Relaxed crystal structures

Fe3O4 (Cm), relaxed in r2SCAN+U:
{"group": "Cm", "cell": {"a": 10.31, "b": 5.933, "c": 6.03, "beta": 125.61}, "sites": [["Fe", "2a", 0, 0, 0], ["Fe", "2a", 0.0008, 0, 0.5103], ["Fe", "2a", 0.367, 0, 0.6159], ["Fe", "2a", 0.6186, 0, 0.3789], ["Fe", "4b", 0.2472, 0.2627, 0.0026], ["O", "2a", 0.2399, 0, 0.7536], ["O", "2a", 0.2405, 0, 0.2317], ["O", "2a", 0.7551, 0, 0.2616], ["O", "2a", 0.7558, 0, 0.7626], ["O", "4b", 0.0051, 0.2468, 0.7477], ["O", "4b", 0.4892, 0.2611, 0.2549]]}
